Relaxed structures: amorphous SiO2/HfO2 with an oxide layer of 75% Dy and 25% Te

Each slab has the added oxide between SiO2 below and HfO2 above. Learned potentials melted, quenched and relaxed it. DFT then relaxed only its middle, for up to 12 steps.

A slab (Dy6Hf24O109Si24Te2), relaxed in r2SCAN:
165
Lattice="10.5 0 0 0 10.5 0 0 0 29" pbc="T T F"
O 7.487 4.775 5.019
O 4.785 4.361 5.129
O 6.222 2.207 5.292
O 2.153 3.563 5.488
O 9.976 4.324 5.453
O 9.567 6.902 5.484
Si 6.265 3.812 5.578
O 1.538 8.068 5.705
O 0.274 1.742 5.778
Si 8.825 5.439 5.782
O 8.296 1.01 5.945
O 9.984 9.557 5.873
O 6.051 10.086 5.851
Si 0.625 3.317 6.023
Si 3.409 4.463 6.011
O 2.889 5.972 6.033
O 4.306 8.141 6.108
Si 10.488 8.053 6.222
Si 6.728 1.001 6.275
Si 9.77 0.587 6.366
Si 2.859 7.511 6.473
Si 5.507 8.925 6.855
O 6.395 3.799 7.198
O 8.242 5.737 7.269
O 6.797 7.999 7.293
O 3.838 4.085 7.545
O 0.604 3.731 7.577
O 6.477 1.127 7.903
O 0.049 7.833 7.874
O 9.853 0.628 7.973
Si 7.15 6.618 8.086
O 2.609 7.785 8.057
Si 5.287 4.387 8.207
O 4.895 9.647 8.173
O 5.663 5.964 8.274
Si 1.275 7.432 8.893
Si 5.879 0.114 9.033
O 1.334 5.82 8.975
Si 0.909 4.293 9.053
O 1.711 0.271 9.411
Si 0.155 0.386 9.385
O 7.201 9.744 9.468
O 7.645 6.872 9.611
O 2.172 3.493 9.672
O 5.011 3.737 9.677
O 9.989 4.339 9.919
O 9.783 9.695 10.109
O 10.181 1.755 10.241
O 5.185 0.8 10.251
Te 8.349 2.192 10.312
O 1.523 7.98 10.361
Si 3.582 3.642 10.519
Si 8.283 9.744 10.652
Dy 3.175 0.277 11.064
Si 7.537 6.961 11.247
O 3.446 4.996 11.404
O 8.031 0.688 11.45
Si 9.563 4.615 11.505
Dy 3.138 7.188 11.503
O 3.447 2.478 11.63
O 8.394 3.414 11.713
O 8.752 5.992 11.742
O 7.952 8.549 11.686
O 6.13 6.875 11.983
O 4.203 8.962 12.032
O 0.266 4.319 12.452
O 1.745 0.021 12.591
Dy 2.248 4.033 13.082
O 1.97 6.482 13.136
Dy 5.947 8.838 13.247
O 5.423 0.504 13.943
Si 0.941 10.379 13.919
O 10.312 1.034 14.021
Te 5.455 2.355 14.001
O 0.124 8.958 14.028
O 3.648 2.846 14.442
O 8.132 7.876 14.617
Si 1.64 6.476 14.705
O 7.957 1.919 14.975
Si 9.699 8.097 15.003
O 2.143 4.992 15.122
O 1.929 0.02 15.224
Si 9.575 1.835 15.202
O 0.003 6.62 15.15
O 10.202 3.3 15.338
O 5.564 8.059 15.315
O 2.366 7.678 15.468
O 5.727 2.833 15.84
Hf 7.315 8.118 16.546
O 9.446 8.767 16.471
O 9.586 1.033 16.649
Dy 3.478 3.808 16.582
Hf 3.964 7.847 16.58
Si 2.446 0.2 16.71
Dy 9.919 4.834 16.695
O 6.971 10.189 16.79
Hf 7.28 1.827 16.878
O 4.207 5.915 16.984
O 3.855 9.933 17.016
O 2.451 1.738 17.25
O 8.302 6.469 17.441
O 1.405 4.565 17.587
O 8.305 3.498 17.694
O 1.32 10.088 17.805
O 5.628 7.916 17.942
O 5.437 1.491 17.955
Hf 9.454 10.05 18.159
Hf 5.703 10.003 18.407
O 4.835 4.079 18.51
O 3.068 7.835 18.608
O 7.849 8.81 18.667
O 8.246 1.114 18.757
Hf 4.809 6.008 18.946
O 10.324 8.159 19.118
Hf 1.575 1.443 19.165
Hf 8.528 6.983 19.361
O 0.147 2.86 19.472
Hf 1.425 4.533 19.515
Hf 1.663 8.855 19.504
Hf 8.558 2.884 19.587
Hf 4.977 2.417 19.71
O 2.832 2.882 19.703
O 10.042 5.507 19.835
O 2.929 0.099 19.912
O 0.036 0.172 19.852
O 6.705 6.072 19.857
O 6.138 0.343 20.049
O 3.095 5.6 19.977
O 6.714 3.045 20.119
O 1.391 4.097 21.582
O 4.894 4.093 21.581
O 8.389 4.096 21.579
O 1.396 9.346 21.586
O 4.889 9.345 21.58
O 8.39 9.344 21.583
O 1.391 1.374 21.778
O 4.889 1.373 21.779
O 8.391 1.371 21.777
O 1.392 6.625 21.777
O 4.892 6.622 21.774
O 8.392 6.623 21.777
Hf 3.14 0.259 22.068
Hf 6.639 0.26 22.065
Hf 10.141 0.261 22.067
Hf 3.141 5.51 22.063
Hf 6.64 5.51 22.063
Hf 10.141 5.512 22.064
Hf 1.391 2.847 23.167
Hf 4.891 2.847 23.168
Hf 8.39 2.848 23.165
Hf 1.393 8.096 23.169
Hf 4.892 8.097 23.165
Hf 8.392 8.097 23.168
O 3.142 4.142 23.539
O 6.641 4.144 23.541
O 10.138 4.144 23.538
O 3.144 9.392 23.545
O 6.638 9.393 23.539
O 10.14 9.393 23.543
O 3.139 1.7 23.594
O 6.641 1.702 23.589
O 10.14 1.702 23.592
O 3.143 6.949 23.59
O 6.642 6.951 23.589
O 10.142 6.951 23.591

A slab (Dy6Hf24O109Si24Te2), relaxed in r2SCAN:
165
Lattice="10.5 0 0 0 10.5 0 0 0 30" pbc="T T F"
O 8.751 1.072 5.476
O 0.899 1.515 5.593
O 9.747 3.645 5.684
O 7.981 8.925 5.754
O 6.188 0.344 5.954
O 3.649 1.097 6.008
O 9.071 6.394 5.96
Si 9.928 2.061 6.064
Si 7.746 10.481 6.193
O 7.373 4.471 6.332
Si 8.949 4.845 6.465
Si 2.13 1.106 6.591
Si 8.864 7.868 6.635
O 10.311 8.581 6.714
Si 5.07 1.144 6.806
O 5.533 2.681 6.972
O 1.906 10.106 7.168
Si 6.373 3.944 7.483
O 9.815 1.931 7.693
O 2.064 2.247 7.725
O 8.029 0.079 7.799
O 5.334 5.141 7.824
Si 0.784 9.171 7.851
O 9.45 4.824 8.022
O 8.181 7.773 8.12
O 4.922 0.519 8.306
O 1.421 7.861 8.537
Si 9.256 0.728 8.632
O 7.304 3.575 8.777
O 10.433 10.126 8.863
O 3.167 4.187 8.973
Si 4.35 5.271 9.092
Si 2.384 2.801 9.188
O 3.718 6.763 9.172
Si 8.562 4.466 9.345
Si 2.727 7.972 9.576
Si 4.213 0.385 9.734
Si 7.908 7.417 9.687
O 3.477 9.425 9.666
O 7.925 5.838 9.861
O 8.662 1.199 10.019
O 3.204 1.628 9.954
O 1.058 2.944 10.064
O 5.194 4.874 10.38
O 9.112 8.157 10.466
O 9.367 3.959 10.649
O 6.587 7.733 10.678
O 5.299 0.618 10.915
O 2.176 7.79 11.068
Si 0.147 3.22 11.361
Si 8.649 1.128 11.627
Si 4.986 4.639 11.954
Si 9.085 8.604 12.022
O 10.001 1.902 12.086
Si 5.716 1.542 12.208
O 7.32 1.838 12.175
O 8.537 10.108 12.153
O 5.124 3.065 12.284
Si 6.562 7.21 12.256
O 3.491 5.076 12.369
O 1.049 3.932 12.486
O 6.149 5.647 12.539
Si 1.497 7.875 12.505
O 0.078 8.61 12.534
O 8.114 7.525 12.824
O 1.3 6.381 13.008
Si 2.086 4.978 13.225
O 5.702 8.047 13.313
O 5.265 0.714 13.495
O 2.356 8.787 13.559
Dy 4.587 9.406 14.43
O 2.404 4.793 14.763
O 8.69 9.639 15.123
Si 1.923 8.567 15.206
O 0.558 7.73 15.379
Te 7.491 0.582 15.515
Dy 7.499 7.651 15.487
Te 4.175 2.462 15.636
O 3.353 7.928 15.619
O 8.592 5.512 15.73
O 6.25 9.631 15.847
O 5.014 4.164 15.864
O 1.684 9.99 15.881
Dy 3.662 5.876 16.372
O 2.628 2.456 16.601
Hf 10.324 6.206 16.589
O 5.885 6.666 16.618
O 5.587 1.744 16.747
O 8.728 1.057 16.866
Dy 6.951 4.685 16.917
Dy 10.25 9.705 16.855
O 9.049 7.705 17.041
O 1.736 6.288 17.282
O 10.081 5.688 18.519
O 0.104 0.484 18.629
O 0.065 3.113 18.635
O 7.283 3.235 18.552
O 3.981 3.261 18.686
O 3.907 5.899 18.686
O 0.319 8.326 18.725
O 3.783 8.392 18.72
O 3.884 0.641 18.77
Dy 2.05 2.016 18.761
O 7.211 5.869 18.783
O 7.208 8.418 18.8
O 7.199 0.694 18.9
Hf 5.479 1.906 19.048
Hf 8.963 1.904 19.034
Hf 2.139 7.271 19.073
Hf 5.513 7.276 19.102
Hf 8.887 7.299 19.188
Hf 0.168 4.486 20.194
Hf 3.792 4.518 20.244
Hf 0.322 9.841 20.336
Hf 7.209 9.836 20.344
Hf 3.742 9.869 20.294
O 1.984 3.544 20.357
Hf 7.246 4.523 20.352
O 8.94 3.396 20.534
O 5.574 3.4 20.561
O 1.896 6.002 20.59
O 2.029 8.709 20.551
O 5.47 8.695 20.568
O 9.026 8.749 20.561
O 1.951 0.712 20.701
O 9.048 0.755 20.732
O 5.498 5.991 20.728
O 5.474 0.722 20.781
O 8.964 5.979 20.773
O 0.239 4.844 22.418
O 3.731 4.837 22.416
O 7.232 4.838 22.413
O 0.231 10.094 22.413
O 3.733 10.089 22.411
O 7.237 10.088 22.412
O 0.234 2.122 22.604
O 3.734 2.115 22.608
O 7.236 2.114 22.607
O 0.236 7.37 22.607
O 3.734 7.364 22.61
O 7.236 7.364 22.608
Hf 1.982 1.003 22.893
Hf 5.484 1.001 22.895
Hf 8.986 1.002 22.897
Hf 1.984 6.251 22.902
Hf 5.484 6.251 22.899
Hf 8.986 6.253 22.898
Hf 0.235 3.588 23.999
Hf 3.733 3.586 23.999
Hf 7.235 3.586 23.997
Hf 0.235 8.84 23.997
Hf 3.735 8.838 23.996
Hf 7.236 8.837 23.997
O 1.982 2.438 24.423
O 5.485 2.438 24.421
O 8.986 2.439 24.425
O 1.984 4.881 24.378
O 5.483 4.879 24.371
O 8.982 4.88 24.369
O 1.984 7.691 24.426
O 5.485 7.689 24.422
O 8.986 7.689 24.424
O 1.983 10.132 24.366
O 5.484 10.13 24.368
O 8.983 10.13 24.372

A slab (Dy6Hf24O109Si24Te2), relaxed in r2SCAN:
165
Lattice="10.5 0 0 0 10.5 0 0 0 30" pbc="T T F"
O 8.5 3.417 5.139
O 6.526 1.433 5.657
Si 7.221 2.867 6.058
O 3.839 0.305 6.227
O 5.876 3.805 6.271
Si 9.366 3.855 6.528
Si 5.399 0.698 6.623
O 0.466 3.497 6.748
O 9.153 5.465 6.681
O 6.089 9.77 6.891
O 1.533 9.385 7.078
Si 2.679 0.043 7.375
O 8.234 2.994 7.411
O 3.312 3.668 7.372
O 7.688 7.738 7.469
O 1.906 1.447 7.606
Si 4.943 3.433 7.582
Si 1.785 3.06 7.673
O 5.182 1.82 7.814
Si 8.811 6.591 7.801
O 10.291 7.312 7.994
Si 6.584 8.789 8.059
Si 1.046 8.331 8.257
O 2.461 7.602 8.7
O 5.242 8.067 8.681
O 3.459 9.999 8.721
O 5.672 4.279 8.762
O 8.081 5.749 8.999
O 7.314 9.8 9.107
O 1.367 3.552 9.17
Si 3.756 8.474 9.252
O 0.505 9.265 9.471
Si 6.764 5.06 9.699
O 3.336 4.83 10.407
O 5.713 6.019 10.527
Si 2.094 3.819 10.613
O 7.508 4.124 10.778
O 3.793 8.466 10.778
Si 7.269 9.553 10.76
O 8.118 8.145 10.875
Si 0.766 9.346 11.102
Si 4.489 5.381 11.41
O 1.539 0.203 11.452
O 7.769 0.421 11.515
O 2.604 2.496 11.451
O 0.996 4.545 11.561
O 5.94 9.139 11.61
O 1.541 8.036 11.773
Si 3.111 8.025 12.128
O 9.972 9.335 12.063
Si 1.795 1.458 12.431
Si 7.685 4.163 12.387
O 3.824 6.591 12.405
Te 8.998 7.732 12.53
O 4.97 4.426 12.556
O 7.072 2.703 12.809
O 9.265 4.191 12.829
Si 7.29 1.102 12.923
O 0.454 2.275 12.851
Si 0.315 3.896 12.879
O 7.23 5.537 13.1
O 3.652 9.217 13.082
Si 5.308 9.379 13.101
O 5.852 0.393 13.386
O 7.958 8.742 13.598
O 2.386 0.971 13.872
O 1.125 4.459 14.197
Dy 5.385 5.869 14.189
O 8.246 1.021 14.255
O 5.504 8.241 14.282
O 2.719 6.651 14.935
O 3.772 4.322 14.997
Si 2.332 5.1 15.124
O 9.758 7.262 15.087
Si 2.241 0.431 15.406
O 1.468 9.465 15.622
Te 7.206 2.049 15.698
O 7.259 6.428 15.663
Dy 7.228 8.691 15.703
O 9.191 4.53 15.797
Si 8.828 6.08 15.826
O 3.7 0.071 16.032
O 6.542 0.311 16.001
O 1.49 1.493 16.372
Dy 3.527 8.117 16.361
Hf 0.084 8.387 16.638
O 1.866 4.669 16.678
Dy 0.097 3.214 16.754
O 8.939 9.556 16.931
O 8.587 1.88 16.991
O 5.691 2.296 17.129
Dy 4.095 3.883 17.082
O 5.501 8.826 17.131
O 4.781 6.102 17.162
O 9.291 6.665 17.337
Hf 5.161 0.27 17.54
O 1.641 7.401 17.534
Hf 8.929 0.428 18.511
O 3.336 2.42 18.506
O 0.216 9.656 18.603
O 3.544 9.893 18.622
O 10.44 1.872 18.653
O 10.459 4.484 18.696
Dy 1.871 0.878 18.781
O 6.978 4.605 18.769
O 6.922 10.441 18.822
O 3.482 5.038 19.037
Hf 1.567 5.933 19.009
Hf 5.464 6.05 19.043
Hf 8.706 5.778 19.065
O 7.335 7.208 19.368
O 10.223 6.884 19.795
O 5.027 7.702 20.044
O 8.522 2.122 20.179
O 2.076 7.546 20.177
Hf 10.411 3.19 20.345
Hf 3.455 3.387 20.333
Hf 6.811 9.002 20.257
O 5.212 2.345 20.372
Hf 6.886 3.301 20.409
Hf 0.237 8.691 20.379
Hf 3.521 8.956 20.38
O 1.716 2.267 20.54
O 8.816 9.681 20.544
O 8.76 4.69 20.826
O 1.598 4.793 20.787
O 5.32 4.887 20.816
O 1.751 10.059 20.812
O 5.219 10.058 20.905
O 3.484 3.607 22.471
O 6.98 3.611 22.474
O 10.486 3.615 22.469
O 3.485 8.859 22.462
O 6.985 8.863 22.466
O 10.485 8.865 22.47
O 3.486 0.886 22.664
O 6.987 0.89 22.659
O 10.486 0.891 22.656
O 3.484 6.133 22.658
O 6.986 6.138 22.661
O 10.484 6.142 22.667
Hf 1.735 10.273 22.948
Hf 5.237 10.273 22.948
Hf 8.736 10.274 22.949
Hf 1.732 5.023 22.953
Hf 5.235 5.019 22.952
Hf 8.736 5.025 22.954
Hf 3.486 7.607 24.046
Hf 6.986 7.609 24.049
Hf 3.486 2.356 24.055
Hf 6.986 2.356 24.054
Hf 10.487 2.358 24.051
Hf 10.486 7.612 24.055
O 8.737 3.65 24.424
O 1.731 3.65 24.427
O 5.231 3.651 24.431
O 1.738 8.902 24.421
O 5.234 8.901 24.42
O 8.735 8.903 24.422
O 1.734 1.208 24.477
O 5.238 1.21 24.476
O 8.736 1.208 24.477
O 1.737 6.461 24.478
O 5.235 6.46 24.472
O 8.733 6.462 24.483

A slab (Dy6Hf24O109Si24Te2), relaxed in r2SCAN:
165
Lattice="10.5 0 0 0 10.5 0 0 0 29" pbc="T T F"
O 1.021 2.878 5.129
O 8.848 3.365 5.109
O 9.662 0.844 5.259
O 3.728 3.622 5.294
O 1.872 5.429 5.316
O 8.555 5.945 5.338
O 8.934 8.699 5.256
O 5.6 1.878 5.597
Si 10.038 2.383 5.649
O 6.349 4.383 5.591
Si 2.183 3.877 5.724
Si 7.954 4.515 5.855
O 3.03 7.819 5.943
Si 5.149 3.364 6.043
Si 8.817 10.15 5.991
Si 9.135 7.288 6.058
O 4.617 9.996 6.111
O 7.244 10.468 6.108
O 0.26 7.228 6.235
Si 1.817 6.752 6.271
Si 5.798 0.552 6.487
Si 4.233 8.568 6.778
O 5.679 7.827 6.973
O 10.024 2.492 7.277
O 2.139 3.711 7.345
O 8.223 7.359 7.417
O 8.171 4.303 7.47
O 9.385 9.998 7.492
O 4.959 3.397 7.67
O 2.187 6.271 7.782
O 5.723 0.973 8.07
Si 6.803 7.678 8.142
Si 9.48 3.697 8.219
O 0.044 4.913 8.321
O 3.749 8.803 8.292
O 1.15 9.013 8.29
Si 1.66 4.864 8.377
Si 5.4 2.406 8.83
Si 10.202 9.527 8.774
O 6.427 6.157 8.938
O 6.652 8.753 9.296
Si 2.501 8.882 9.307
O 10.283 0.428 9.619
O 6.523 3.32 9.595
O 4.111 2.308 9.809
O 9.193 3.406 9.756
O 2.235 4.361 9.821
O 9.542 8.515 9.82
Si 6.249 4.931 10.05
O 2.105 7.518 10.166
O 3.18 9.771 10.471
Si 3.52 3.645 10.563
O 4.679 4.794 10.568
Te 8.614 6.963 10.69
Si 10.242 0.888 11.126
Dy 5.355 9.134 11.107
O 0.664 2.256 11.155
Si 9.794 3.161 11.202
O 7.261 5.292 11.258
O 8.913 1.788 11.712
Si 2.546 7.518 11.71
O 7.517 8.079 11.771
O 3.172 3.056 12.034
O 9.899 7.045 12.124
O 4.144 7.551 12.076
O 10.447 10.191 12.156
O 9.707 4.245 12.35
O 2.045 6.136 12.438
O 1.951 8.644 12.752
O 5.945 10.094 12.988
Si 1.144 9.922 13.273
O 2.065 0.77 13.366
Si 2.667 2.324 13.378
Hf 0.309 5.724 13.548
Dy 8.717 8.566 13.568
Dy 8.351 2.925 13.818
O 1.432 3.281 13.884
Dy 3.555 6.64 14.174
O 6.416 1.911 14.315
O 4.788 4.826 14.434
Si 6.244 0.192 14.459
O 3.826 2.287 14.501
O 0.162 9.436 14.466
O 9.318 6.728 14.562
O 9.903 1.797 14.86
O 9.926 4.266 14.948
O 7.777 10.18 14.879
O 1.629 6.093 14.983
Si 0.469 3.001 15.188
O 7.272 4.154 15.291
Te 5.305 3.315 15.36
O 3.096 8.317 15.522
O 5.12 10.466 15.59
Hf 8.628 5.566 16.14
Dy 9.783 10.47 16.267
O 1.288 2.895 16.511
O 7.468 7.141 16.517
Hf 3.345 10.036 16.535
O 1.446 0.187 16.623
Dy 1.883 6.976 17.071
O 10.389 5.838 17.173
O 3.313 5.494 17.583
O 3.45 1.395 17.93
O 9.671 1.507 17.852
O 9.362 8.871 17.894
O 3.285 8.741 18.038
O 8.259 5.009 18.096
Hf 1.37 1.834 18.228
Hf 7.599 7.833 18.316
O 6.212 9.128 18.547
O 6.609 1.42 18.892
O 0.732 3.624 19.062
O 5.661 3.853 19.091
Hf 10.232 5.313 19.112
O 5.919 6.562 19.195
O 0.773 7.119 19.219
O 1.044 0.084 19.34
Hf 4.049 5.14 19.302
Hf 8.456 1.556 19.388
Hf 4.715 1.757 19.466
Hf 4.592 8.569 19.526
Hf 10.498 9.005 19.609
Hf 7.116 5.003 19.703
O 3.42 3.308 20.031
O 8.575 6.748 19.951
O 8.516 3.481 20.088
O 3.507 6.901 20.11
O 8.803 10.223 20.088
O 4.031 10.419 20.098
O 4.841 1.635 21.692
O 10.088 1.632 21.673
O 4.839 5.133 21.692
O 10.089 5.127 21.677
O 4.842 8.629 21.691
O 10.089 8.633 21.675
O 2.313 1.631 21.88
O 7.56 1.628 21.876
O 2.315 5.128 21.882
O 7.56 5.13 21.87
O 2.316 8.633 21.881
O 7.561 8.628 21.867
Hf 3.431 3.379 22.178
Hf 8.678 3.38 22.155
Hf 3.432 6.881 22.175
Hf 8.679 6.879 22.154
Hf 3.43 10.382 22.174
Hf 8.677 10.379 22.154
Hf 0.837 1.629 23.263
Hf 6.096 1.627 23.274
Hf 0.841 5.126 23.265
Hf 6.096 5.129 23.271
Hf 0.84 8.63 23.262
Hf 6.098 8.626 23.27
O 10.046 3.378 23.63
O 10.047 6.88 23.629
O 4.801 10.382 23.646
O 10.045 10.385 23.628
O 1.988 3.376 23.699
O 4.802 3.383 23.651
O 7.245 3.38 23.688
O 1.987 6.879 23.691
O 4.801 6.88 23.651
O 7.245 6.879 23.686
O 1.986 10.379 23.695
O 7.244 10.373 23.688

A slab (Dy6Hf24O109Si24Te2), relaxed in r2SCAN:
165
Lattice="10.5 0 0 0 10.5 0 0 0 30" pbc="T T F"
O 0.058 4.29 5.459
O 0.013 8.662 5.451
O 8.322 10.027 5.53
O 9.067 2.102 5.568
O 1.52 6.485 5.702
O 8.272 7.332 5.725
O 6.614 1.457 5.849
O 2.605 4.09 5.824
O 2.578 8.879 5.791
O 8.034 4.657 5.922
Si 9.26 3.594 6.128
Si 9.034 8.709 6.101
Si 8.101 0.973 6.204
Si 1.323 4.971 6.199
Si 1.286 8.006 6.18
O 4.821 10.1 6.215
O 4.25 2.17 6.308
O 4.728 7.453 6.345
O 4.949 4.838 6.647
Si 3.943 8.838 6.641
Si 5.319 1.043 6.704
Si 3.852 3.66 6.737
Si 8.076 6.075 6.729
Si 5.199 6.271 7.351
O 6.773 6.34 7.612
O 9.481 3.463 7.745
O 9.126 8.83 7.725
O 8.233 0.871 7.827
O 1.112 4.947 7.827
O 9.29 6.03 7.81
O 1.049 8.034 7.792
O 3.565 8.89 8.22
O 5.707 0.946 8.295
O 3.523 3.583 8.297
Si 10.117 4.784 8.449
Si 10.39 8.672 8.728
O 4.507 6.543 8.799
Si 7.152 0.854 9.046
O 1.491 1.993 9.074
O 0.378 10.106 9.347
Si 2.744 2.951 9.523
Si 4.06 7.94 9.49
O 7.346 2.224 9.873
O 10.086 4.821 10.015
O 9.993 7.775 10.006
Si 0.72 0.982 10.108
O 7.374 10.146 10.053
O 5.207 8.798 10.204
O 3.736 2.104 10.512
O 2.154 4.135 10.459
O 9.873 1.74 10.624
O 3.152 7.466 10.779
O 7.485 7.782 10.967
Si 6.561 9.111 11.021
Si 8.395 2.264 11.085
Si 9.046 7.721 11.323
O 1.727 0.765 11.41
Si 9.603 4.787 11.544
O 8.358 3.797 11.617
Si 3.074 1.602 11.924
Si 1.876 4.199 12.048
O 9.29 6.273 12.035
O 7.915 1.388 12.329
Si 3.379 6.851 12.29
O 0.3 4.148 12.42
O 9.465 8.822 12.434
O 6.267 9.615 12.505
O 2.407 5.607 12.554
O 4.917 6.426 12.683
O 2.558 2.921 12.754
O 4.119 0.9 12.901
O 2.958 7.927 13.424
Te 9.633 1.27 13.842
Te 0.259 7.959 13.796
Dy 4.495 9.42 13.759
Dy 6.487 1.488 13.963
Si 5.44 6.196 14.264
O 0.807 9.688 14.325
O 6.877 5.524 14.385
O 8.622 2.726 14.62
O 8.411 0.161 14.764
O 5.557 7.724 14.909
O 9.353 7.809 15.127
O 0.505 1.656 15.173
O 5.842 3.057 15.248
O 4.253 5.495 15.163
O 1.177 6.759 15.29
O 5.794 10.449 15.29
Dy 7.417 8.881 15.743
O 3.341 9.437 15.782
Hf 7.365 4.261 15.909
Dy 3.159 7.237 15.928
Hf 1.62 0.097 16.019
O 9.304 5.064 16.206
O 3.196 1.391 16.52
Dy 9.985 2.936 16.76
Dy 4.302 3.331 16.755
Hf 10.304 6.722 16.773
O 0.83 8.962 17.021
Hf 4.749 0.115 17.081
O 7.883 2.836 17.31
O 6.228 5.079 17.354
O 6.198 9.093 17.518
O 0.549 0.878 17.586
O 1.412 3.518 17.682
O 2.08 6.852 17.821
O 5.535 1.734 17.908
O 8.994 7.911 17.864
O 8.511 0.143 18.285
O 3.867 4.703 18.465
Hf 10.176 9.62 18.499
O 3.897 9.581 18.632
O 10.287 5.672 18.654
Hf 1.904 5.1 18.871
Hf 7.589 1.716 19.048
O 9.652 2.53 19.093
Hf 0.957 1.958 19.243
Hf 5.596 5.461 19.195
O 4.433 7.234 19.382
Hf 5.815 8.733 19.424
O 7.025 7.022 19.528
Hf 2.577 8.312 19.523
Hf 9.13 6.84 19.778
O 0.186 8.102 19.823
O 1.352 10.387 19.82
O 6.383 0.073 20.009
O 6.666 3.848 19.998
O 2.116 3.432 20.098
O 2.223 6.464 20.418
O 8.256 1.372 21.163
O 3.238 9.159 21.324
O 0.457 1.704 21.353
O 0.145 5.04 21.502
O 8.372 6.052 21.58
O 8.544 8.883 21.636
O 4.955 5.266 21.696
O 5.86 8.64 21.777
Hf 1.463 3.435 21.942
Hf 1.748 0.09 21.977
Hf 6.447 3.748 21.963
Hf 6.889 10.486 22.045
O 5.752 1.826 22.117
Hf 1.355 6.697 22.199
O 0.897 8.666 22.313
O 2.775 1.986 22.469
Hf 7.026 7.17 22.724
Hf 9.446 1.671 22.887
O 2.391 4.892 22.948
O 8.08 3.166 23.009
Hf 9.235 4.979 23.105
Hf 4.234 8.806 23.18
Hf 9.619 8.95 23.346
O 6.957 5.242 23.411
O 2.938 7.22 23.406
O 0.267 0.222 23.498
O 0.043 3.359 23.53
Hf 4.245 5.479 23.511
O 8.269 0.128 23.553
Hf 4.362 1.576 23.55
O 10.318 6.639 23.59
O 3.04 10.368 23.71
O 5.553 10.387 23.671
O 5.323 7.192 23.944
O 4.692 3.527 24.025
O 8.085 7.928 24.117
